Relaxed structures: Pmmn Cu3Ge(001) on P-3m1 HfSe2(0001)

4 cells of Cu3Ge(001) on 7 of HfSe2(0001), with [2-10] along [5-4-10]; the film is strained by +3.5% and −4.8% in the plane and +1.0% along its normal. The learned potential PET-MAD placed the film on the substrate, for up to three pairs of terminations. DFT then relaxed up to 6 Å on each side of the interface, with the rest of the substrate held and the rest of the film rigid, and the same atoms of each slab alone.

The interface (72 Cu, 24 Ge, 28 Hf and 56 Se atoms), relaxed in r2SCAN+rVV10:
180
Lattice="-1.8774 9.7552 0 -7.5095 -6.5034 0 0 0 50.4" pbc="T T F"
Se -7.512 -2.169 7.267
Se -3.757 -2.169 7.267
Se -5.635 1.083 7.267
Se -1.88 1.083 7.267
Se -7.512 4.334 7.267
Se -3.757 4.334 7.267
Se -1.88 7.586 7.267
Hf -5.636 -3.258 8.821
Hf -7.514 -0.006 8.821
Hf -3.759 -0.006 8.821
Hf -5.636 3.245 8.821
Hf -1.882 3.245 8.821
Hf -3.759 6.497 8.821
Hf -1.882 9.749 8.821
Se -7.511 -4.334 10.372
Se -5.634 -1.082 10.372
Se -1.879 -1.082 10.372
Se -7.511 2.17 10.372
Se -3.756 2.17 10.372
Se -5.634 5.422 10.372
Se -1.879 5.422 10.372
Se -7.51 -2.168 13.478
Se -3.755 -2.168 13.478
Se -5.632 1.084 13.478
Se -1.877 1.084 13.478
Se -7.51 4.336 13.478
Se -3.755 4.336 13.478
Se -1.877 7.587 13.478
Hf -5.632 -3.252 15.033
Hf -7.51 0 15.033
Hf -3.755 0 15.033
Hf 0 0 15.033
Hf -5.632 3.252 15.033
Hf -1.877 3.252 15.033
Hf -3.755 6.503 15.033
Se -7.51 -4.336 16.588
Se -5.632 -1.084 16.588
Se -1.877 -1.084 16.588
Se -7.51 2.168 16.588
Se -3.755 2.168 16.588
Se -5.632 5.42 16.588
Se -1.877 5.42 16.588
Se -7.51 -2.168 19.668
Se -3.755 -2.168 19.668
Se -5.632 1.084 19.668
Se -1.877 1.084 19.668
Se -7.51 4.336 19.668
Se -3.755 4.336 19.668
Se -1.877 7.587 19.668
Hf -5.632 -3.252 21.223
Hf -7.51 0 21.223
Hf -3.755 0 21.223
Hf 0 0 21.223
Hf -5.632 3.252 21.223
Hf -1.877 3.252 21.223
Hf -3.755 6.503 21.223
Se -7.51 -4.336 22.778
Se -5.632 -1.084 22.778
Se -1.877 -1.084 22.778
Se -7.51 2.168 22.778
Se -3.755 2.168 22.778
Se -5.632 5.42 22.778
Se -1.877 5.42 22.778
Se -7.523 -2.148 25.763
Se -3.739 -2.131 25.813
Se -5.61 1.116 25.794
Se -1.893 1.083 25.808
Se -7.515 4.359 25.773
Se -3.755 4.356 25.812
Se -1.897 7.592 25.792
Hf -5.648 -3.218 27.304
Hf -7.495 0.024 27.31
Hf -1.851 3.242 27.326
Hf -9.365 3.251 27.322
Hf -5.655 3.278 27.33
Hf -3.764 0.012 27.367
Hf -3.747 6.499 27.351
Se -7.481 -4.35 28.896
Se -5.66 -1.055 28.911
Se -7.504 2.174 28.896
Se -3.767 2.214 28.943
Se -1.849 5.394 28.915
Se -5.666 5.468 28.92
Se -1.873 -1.088 28.96
Cu -4.269 -3.624 31.347
Cu -1.524 4.619 31.346
Cu -2.411 -1.943 31.382
Cu -3.39 2.929 31.365
Cu -6.249 -5.148 31.458
Cu -7.075 -0.343 31.458
Cu -0.586 -0.29 31.458
Cu -5.236 1.292 31.526
Cu -7.606 2.132 31.878
Ge -6.663 -2.748 32.023
Cu -4.738 -1.166 32.032
Ge -5.726 3.735 32.042
Ge -1.96 7.024 32.047
Ge -2.906 0.5 32.069
Cu -1.07 2.159 32.05
Cu -3.835 5.369 32.091
Ge -7.128 -6.01 33.627
Ge -3.372 -2.746 33.592
Ge -2.436 3.758 33.588
Cu -5.239 -4.363 33.652
Cu -8.089 -1.125 33.658
Cu -1.514 -1.123 33.684
Ge -6.2 0.51 33.651
Cu -4.293 2.145 33.695
Cu -7.587 -3.564 34.366
Cu -5.735 -1.926 34.362
Cu -3.846 -0.306 34.399
Cu -8.541 1.326 34.361
Cu -1.969 1.319 34.402
Cu -6.661 2.942 34.355
Cu -4.796 4.575 34.389
Cu -2.897 6.199 34.393
Cu -6.19 -5.179 35.869
Cu -4.317 -3.555 35.87
Cu -2.441 -1.935 35.885
Cu -7.134 -0.31 35.873
Cu -0.553 -0.31 35.88
Cu -5.259 1.329 35.884
Cu -3.371 2.954 35.888
Cu -1.498 4.57 35.875
Ge -6.662 -2.743 36.628
Cu -4.784 -1.118 36.649
Ge -2.907 0.509 36.628
Cu -7.6 2.133 36.649
Cu -1.029 2.133 36.649
Ge -5.723 3.76 36.628
Cu -3.845 5.385 36.649
Ge -1.968 7.012 36.628
Ge -7.131 -5.996 38.177
Cu -5.253 -4.37 38.155
Ge -3.376 -2.745 38.177
Cu -8.069 -1.118 38.155
Cu -1.498 -1.118 38.155
Ge -6.192 0.507 38.177
Cu -4.315 2.134 38.155
Ge -2.437 3.759 38.177
Cu -7.598 -3.554 38.864
Cu -5.724 -1.931 38.865
Cu -3.843 -0.302 38.864
Cu -8.54 1.321 38.865
Cu -1.97 1.321 38.865
Cu -6.659 2.949 38.864
Cu -4.786 4.573 38.865
Cu -2.905 6.201 38.864
Cu -6.197 -5.187 40.437
Cu -4.31 -3.55 40.437
Cu -2.442 -1.935 40.437
Cu -7.126 -0.298 40.437
Cu -0.555 -0.298 40.437
Cu -5.258 1.317 40.437
Cu -3.371 2.953 40.437
Cu -1.503 4.568 40.437
Cu -4.783 -1.115 41.032
Cu -7.599 2.137 41.032
Cu -1.029 2.137 41.032
Cu -3.845 5.389 41.032
Ge -6.658 -2.745 41.061
Ge -2.903 0.506 41.061
Ge -5.719 3.758 41.061
Ge -1.964 7.01 41.061
Cu -5.248 -4.377 42.736
Cu -8.064 -1.125 42.736
Cu -1.493 -1.125 42.736
Cu -4.309 2.127 42.736
Ge -7.126 -6.002 42.89
Ge -3.371 -2.75 42.89
Ge -6.187 0.501 42.89
Ge -2.432 3.753 42.89
Cu -7.597 -3.566 43.227
Cu -5.711 -1.934 43.225
Cu -3.842 -0.314 43.227
Cu -8.527 1.318 43.225
Cu -1.957 1.318 43.225
Cu -6.658 2.938 43.227
Cu -4.773 4.57 43.225
Cu -2.903 6.189 43.227

The strained slab of Pmmn Cu3Ge(001) alone (72 Cu and 24 Ge atoms), relaxed in r2SCAN+rVV10:
96
Lattice="-1.8774 9.7552 0 -7.5095 -6.5034 0 0 0 25.6" pbc="T T F"
Cu -6.176 -5.204 6.957
Cu -4.293 -3.582 6.957
Cu -2.422 -1.952 6.957
Cu -7.109 -0.33 6.957
Cu -0.539 -0.329 6.957
Cu -5.238 1.3 6.956
Cu -3.355 2.922 6.956
Cu -1.482 4.551 6.957
Ge -6.644 -2.765 7.29
Ge -2.89 0.488 7.291
Ge -5.706 3.739 7.29
Ge -1.951 6.991 7.29
Cu -4.767 -1.139 7.428
Cu -7.583 2.112 7.429
Cu -1.012 2.112 7.43
Cu -3.828 5.364 7.427
Ge -7.13 -5.998 9.102
Ge -3.375 -2.747 9.102
Ge -6.191 0.505 9.101
Ge -2.437 3.757 9.101
Cu -5.259 -4.366 9.152
Cu -8.074 -1.114 9.151
Cu -1.501 -1.117 9.152
Cu -4.317 2.135 9.152
Cu -7.596 -3.553 9.764
Cu -5.734 -1.932 9.762
Cu -3.84 -0.303 9.763
Cu -8.549 1.32 9.764
Cu -1.978 1.318 9.763
Cu -6.656 2.95 9.762
Cu -4.795 4.571 9.761
Cu -2.902 6.201 9.763
Cu -6.194 -5.184 11.316
Cu -4.315 -3.558 11.316
Cu -2.44 -1.931 11.316
Cu -7.131 -0.306 11.316
Cu -0.561 -0.306 11.316
Cu -5.256 1.32 11.316
Cu -3.377 2.946 11.316
Cu -1.501 4.572 11.316
Ge -6.663 -2.745 12.03
Ge -2.908 0.507 12.03
Ge -5.724 3.759 12.03
Ge -1.97 7.01 12.03
Cu -4.785 -1.12 12.051
Cu -7.601 2.132 12.051
Cu -1.03 2.131 12.051
Cu -3.846 5.383 12.051
Ge -7.132 -5.998 13.579
Cu -5.255 -4.371 13.557
Ge -3.377 -2.747 13.579
Cu -8.071 -1.12 13.557
Cu -1.5 -1.12 13.557
Ge -6.193 0.505 13.579
Cu -4.316 2.132 13.557
Ge -2.438 3.757 13.579
Cu -7.6 -3.556 14.266
Cu -5.726 -1.933 14.267
Cu -3.845 -0.304 14.266
Cu -8.542 1.319 14.267
Cu -1.971 1.319 14.267
Cu -6.661 2.947 14.266
Cu -4.787 4.571 14.267
Cu -2.906 6.199 14.266
Cu -6.198 -5.189 15.838
Cu -4.311 -3.552 15.839
Cu -2.443 -1.937 15.838
Cu -7.127 -0.3 15.839
Cu -0.556 -0.3 15.839
Cu -5.259 1.315 15.838
Cu -3.372 2.952 15.839
Cu -1.505 4.566 15.838
Cu -4.785 -1.117 16.434
Cu -7.601 2.135 16.434
Cu -1.03 2.135 16.434
Cu -3.846 5.387 16.434
Ge -6.659 -2.747 16.463
Ge -2.905 0.505 16.463
Ge -5.721 3.756 16.463
Ge -1.966 7.008 16.463
Cu -5.249 -4.379 18.138
Cu -8.066 -1.127 18.138
Cu -1.495 -1.127 18.138
Cu -4.311 2.125 18.138
Ge -7.127 -6.004 18.292
Ge -3.372 -2.752 18.292
Ge -6.188 0.499 18.292
Ge -2.433 3.751 18.292
Cu -7.598 -3.568 18.629
Cu -5.713 -1.935 18.627
Cu -3.844 -0.316 18.629
Cu -8.529 1.316 18.627
Cu -1.958 1.316 18.627
Cu -6.66 2.936 18.629
Cu -4.774 4.568 18.627
Cu -2.905 6.188 18.629

The interface (72 Cu, 24 Ge, 28 Hf and 56 Se atoms), relaxed in r2SCAN+rVV10:
180
Lattice="-1.8774 9.7552 0 -7.5095 -6.5034 0 0 0 50.4" pbc="T T F"
Se -7.512 -2.169 7.044
Se -3.757 -2.169 7.044
Se -5.635 1.083 7.044
Se -1.88 1.083 7.044
Se -7.512 4.334 7.044
Se -3.757 4.334 7.044
Se -1.88 7.586 7.044
Hf -5.636 -3.258 8.599
Hf -7.514 -0.006 8.599
Hf -3.759 -0.006 8.599
Hf -5.636 3.245 8.599
Hf -1.882 3.245 8.599
Hf -3.759 6.497 8.599
Hf -1.882 9.749 8.599
Se -7.511 -4.334 10.15
Se -5.634 -1.082 10.15
Se -1.879 -1.082 10.15
Se -7.511 2.17 10.15
Se -3.756 2.17 10.15
Se -5.634 5.422 10.15
Se -1.879 5.422 10.15
Se -7.51 -2.168 13.256
Se -3.755 -2.168 13.256
Se -5.632 1.084 13.256
Se -1.877 1.084 13.256
Se -7.51 4.336 13.256
Se -3.755 4.336 13.256
Se -1.877 7.587 13.256
Hf -5.632 -3.252 14.811
Hf -7.51 0 14.811
Hf -3.755 0 14.811
Hf 0 0 14.811
Hf -5.632 3.252 14.811
Hf -1.877 3.252 14.811
Hf -3.755 6.503 14.811
Se -7.51 -4.336 16.366
Se -5.632 -1.084 16.366
Se -1.877 -1.084 16.366
Se -7.51 2.168 16.366
Se -3.755 2.168 16.366
Se -5.632 5.42 16.366
Se -1.877 5.42 16.366
Se -7.51 -2.168 19.446
Se -3.755 -2.168 19.446
Se -5.632 1.084 19.446
Se -1.877 1.084 19.446
Se -7.51 4.336 19.446
Se -3.755 4.336 19.446
Se -1.877 7.587 19.446
Hf -5.632 -3.252 21.001
Hf -7.51 0 21.001
Hf -3.755 0 21.001
Hf 0 0 21.001
Hf -5.632 3.252 21.001
Hf -1.877 3.252 21.001
Hf -3.755 6.503 21.001
Se -7.51 -4.336 22.556
Se -5.632 -1.084 22.556
Se -1.877 -1.084 22.556
Se -7.51 2.168 22.556
Se -3.755 2.168 22.556
Se -5.632 5.42 22.556
Se -1.877 5.42 22.556
Se -7.514 -2.131 25.618
Se -3.746 -2.141 25.554
Se -5.651 1.096 25.581
Se -1.832 1.109 25.592
Se -7.527 4.354 25.59
Se -3.723 4.364 25.56
Se -1.841 7.616 25.621
Hf -5.613 -3.229 27.11
Hf -3.745 0.025 27.093
Hf -5.61 3.278 27.078
Hf -1.887 3.262 27.145
Hf -3.76 6.526 27.112
Hf -7.505 -6.497 27.18
Hf -7.503 0.01 27.186
Se -7.491 -4.3 28.745
Se -5.593 -1.068 28.695
Se -1.886 -1.072 28.698
Se -7.445 2.213 28.748
Se -3.749 2.179 28.669
Se -5.619 5.434 28.658
Se -1.918 5.432 28.754
Cu -7.518 -4.221 31.313
Cu -6.624 2.312 31.349
Cu -2.78 5.508 31.335
Ge -5.629 -2.589 31.513
Cu -3.767 -0.96 31.492
Ge -1.905 0.675 31.527
Ge -4.705 3.921 31.457
Ge -8.462 0.666 31.562
Cu -4.247 1.489 32.145
Cu -7.96 -1.791 32.169
Cu -6.133 -0.131 32.167
Cu -8.954 3.118 32.183
Cu -2.356 3.1 32.173
Cu -7.051 4.732 32.159
Cu -5.169 6.351 32.153
Cu -3.278 7.967 32.153
Cu -5.655 3.109 33.643
Cu -3.762 4.732 33.645
Cu -6.596 -3.409 33.669
Cu -4.715 -1.771 33.71
Cu -2.829 -0.143 33.708
Cu -7.517 1.495 33.693
Cu -0.937 1.488 33.673
Cu -1.902 6.341 33.689
Cu -7.06 -0.954 34.432
Ge -5.182 0.677 34.42
Cu -3.306 2.297 34.411
Ge -7.993 3.924 34.424
Ge -1.421 3.915 34.423
Cu -6.112 5.542 34.413
Ge -4.239 7.166 34.417
Cu -2.36 8.789 34.43
Cu -7.523 -4.21 35.957
Ge -5.65 -2.583 36.001
Cu -3.77 -0.956 35.96
Ge -8.463 0.67 36.007
Ge -1.887 0.67 36.001
Cu -6.585 2.3 35.953
Ge -4.708 3.92 35.991
Cu -2.831 5.542 35.95
Cu -7.992 -1.767 36.731
Cu -6.118 -0.148 36.73
Cu -4.237 1.485 36.731
Cu -8.934 3.104 36.73
Cu -2.363 3.104 36.73
Cu -7.053 4.737 36.731
Cu -5.179 6.356 36.73
Cu -3.298 7.988 36.731
Cu -6.588 -3.398 38.21
Cu -4.704 -1.769 38.209
Cu -2.834 -0.146 38.21
Cu -7.52 1.483 38.209
Cu -0.95 1.483 38.209
Cu -5.65 3.105 38.21
Cu -3.766 4.735 38.209
Cu -1.895 6.357 38.21
Ge -5.176 0.668 38.923
Ge -7.992 3.92 38.923
Ge -1.421 3.92 38.923
Ge -4.237 7.171 38.923
Cu -7.054 -0.959 38.975
Cu -3.299 2.293 38.975
Cu -6.115 5.544 38.975
Cu -2.36 8.796 38.975
Cu -7.52 -4.21 40.463
Ge -5.644 -2.583 40.474
Cu -3.765 -0.958 40.463
Ge -8.46 0.669 40.474
Ge -1.89 0.669 40.474
Cu -6.581 2.294 40.463
Ge -4.706 3.92 40.474
Cu -2.826 5.546 40.463
Cu -8.002 -1.776 41.191
Cu -6.103 -0.138 41.189
Cu -4.248 1.476 41.191
Cu -8.919 3.114 41.189
Cu -2.348 3.114 41.189
Cu -7.064 4.728 41.191
Cu -5.164 6.366 41.189
Cu -3.309 7.98 41.191
Cu -6.589 -3.402 42.722
Cu -4.696 -1.764 42.718
Cu -2.834 -0.15 42.722
Cu -7.512 1.488 42.718
Cu -0.941 1.488 42.718
Cu -5.65 3.102 42.722
Cu -3.757 4.739 42.718
Cu -1.895 6.353 42.722
Cu -7.05 -0.958 43.362
Ge -5.175 0.668 43.449
Cu -3.295 2.294 43.362
Ge -7.991 3.92 43.449
Ge -1.421 3.92 43.449
Cu -6.112 5.546 43.362
Ge -4.237 7.172 43.449
Cu -2.357 8.797 43.362

The strained slab of Pmmn Cu3Ge(001) alone (72 Cu and 24 Ge atoms), relaxed in r2SCAN+rVV10:
96
Lattice="-1.8774 9.7552 0 -7.5095 -6.5034 0 0 0 25.6" pbc="T T F"
Cu -7.524 -4.196 6.843
Ge -5.647 -2.57 6.774
Cu -3.769 -0.945 6.844
Ge -8.463 0.681 6.774
Ge -1.892 0.682 6.774
Cu -6.585 2.307 6.843
Ge -4.708 3.933 6.774
Cu -2.83 5.559 6.843
Cu -7.983 -1.753 7.485
Cu -6.126 -0.137 7.485
Cu -4.229 1.499 7.486
Cu -8.943 3.115 7.485
Cu -2.372 3.115 7.485
Cu -7.045 4.751 7.486
Cu -5.188 6.367 7.485
Cu -3.29 8.002 7.485
Cu -6.584 -3.374 9.025
Cu -4.71 -1.766 9.025
Cu -2.828 -0.123 9.025
Cu -7.526 1.485 9.024
Cu -0.955 1.485 9.025
Cu -5.645 3.13 9.025
Cu -3.771 4.737 9.025
Cu -1.89 6.381 9.025
Ge -5.177 0.681 9.739
Ge -7.993 3.933 9.74
Ge -1.422 3.933 9.739
Ge -4.239 7.184 9.739
Cu -7.055 -0.944 9.753
Cu -3.3 2.307 9.753
Cu -6.117 5.559 9.753
Cu -2.361 8.81 9.753
Cu -7.523 -4.198 11.288
Ge -5.646 -2.572 11.335
Cu -3.769 -0.946 11.287
Ge -8.462 0.68 11.335
Ge -1.892 0.68 11.335
Cu -6.585 2.306 11.288
Ge -4.707 3.932 11.335
Cu -2.83 5.558 11.287
Cu -7.991 -1.756 12.06
Cu -6.117 -0.137 12.059
Cu -4.236 1.496 12.06
Cu -8.933 3.115 12.059
Cu -2.362 3.115 12.059
Cu -7.052 4.748 12.06
Cu -5.178 6.367 12.059
Cu -3.298 8 12.06
Cu -6.588 -3.387 13.539
Cu -4.704 -1.757 13.538
Cu -2.833 -0.135 13.539
Cu -7.52 1.494 13.538
Cu -0.949 1.494 13.538
Cu -5.649 3.117 13.539
Cu -3.765 4.746 13.538
Cu -1.894 6.369 13.539
Cu -7.053 -0.948 14.304
Ge -5.175 0.679 14.252
Cu -3.298 2.304 14.304
Ge -7.991 3.931 14.252
Ge -1.42 3.931 14.252
Cu -6.114 5.556 14.304
Ge -4.236 7.183 14.252
Cu -2.36 8.808 14.304
Cu -7.519 -4.198 15.792
Ge -5.644 -2.572 15.803
Cu -3.764 -0.947 15.792
Ge -8.46 0.68 15.803
Ge -1.889 0.68 15.803
Cu -6.58 2.305 15.792
Ge -4.705 3.932 15.803
Cu -2.826 5.557 15.792
Cu -8.002 -1.764 16.52
Cu -6.102 -0.126 16.518
Cu -4.247 1.487 16.52
Cu -8.918 3.126 16.518
Cu -2.348 3.126 16.518
Cu -7.063 4.739 16.52
Cu -5.164 6.377 16.518
Cu -3.308 7.991 16.52
Cu -4.695 -1.753 18.048
Cu -7.511 1.499 18.048
Cu -0.94 1.499 18.048
Cu -3.756 4.751 18.048
Cu -6.588 -3.39 18.051
Cu -2.833 -0.139 18.051
Cu -5.649 3.113 18.051
Cu -1.894 6.365 18.051
Cu -7.05 -0.946 18.691
Cu -3.295 2.305 18.691
Cu -6.111 5.557 18.691
Cu -2.356 8.809 18.691
Ge -5.175 0.679 18.779
Ge -7.991 3.931 18.779
Ge -1.42 3.931 18.779
Ge -4.236 7.183 18.779
